Relaxed crystal structures

La5Bi2O12 (C2/m), relaxed in r2SCAN:
{"group": "C2/m", "cell": {"a": 13.191, "b": 6.405, "c": 7.855, "beta": 107.38}, "sites": [["La", "2a", 0, 0, 0], ["La", "4i", 0.2997, 0, 0.1352], ["La", "4i", 0.3033, 0, 0.6706], ["Bi", "4h", 0, 0.2451, 0.5], ["O", "4i", 0.001, 0, 0.6882], ["O", "4i", 0.4987, 0, 0.6871], ["O", "8j", 0.1552, 0.2475, 0.0755], ["O", "8j", 0.1676, 0.2694, 0.585]]}

Ba2Cu3Ge5 (Ibam), relaxed in r2SCAN:
{"group": "Ibam", "cell": {"a": 10.431, "b": 12.573, "c": 6.232}, "sites": [["Ba", "8j", 0.2473, 0.375, 0], ["Cu", "4a", 0, 0, 0.25], ["Cu", "8j", 0.1186, 0.6281, 0], ["Ge", "4b", 0.5, 0, 0.25], ["Ge", "8g", 0, 0.2475, 0.25], ["Ge", "8j", 0.1319, 0.1187, 0]]}

NiGa2Se4 (P-3m1), relaxed in r2SCAN:
{"group": "P-3m1", "cell": {"a": 3.808, "c": 12.98}, "sites": [["Ni", "1a", 0, 0, 0], ["Ga", "2d", "1/3", "2/3", 0.276], ["Se", "2d", "1/3", "2/3", 0.0957], ["Se", "2d", "1/3", "2/3", 0.6378]]}

SrCo2B2 (I4/mmm), relaxed in r2SCAN:
{"group": "I4/mmm", "cell": {"a": 3.603, "c": 10.498}, "sites": [["Sr", "2a", 0, 0, 0], ["Co", "4d", 0, 0.5, 0.25], ["B", "4e", 0, 0, 0.3213]]}

ScC (Pnma), relaxed in r2SCAN:
{"group": "Pnma", "cell": {"a": 6.002, "b": 4.715, "c": 7.026}, "sites": [["Sc", "4c", 0.0654, 0.25, 0.1437], ["Sc", "4c", 0.1074, 0.25, 0.5991], ["C", "8d", 0.2492, 0.0833, 0.8793]]}

ScC (I4/mmm), relaxed in r2SCAN:
{"group": "I4/mmm", "cell": {"a": 4.703, "c": 10.151}, "sites": [["Sc", "4c", 0, 0.5, 0], ["Sc", "4e", 0, 0, 0.234], ["C", "4d", 0, 0.5, 0.25], ["C", "4e", 0, 0, 0.4375]]}
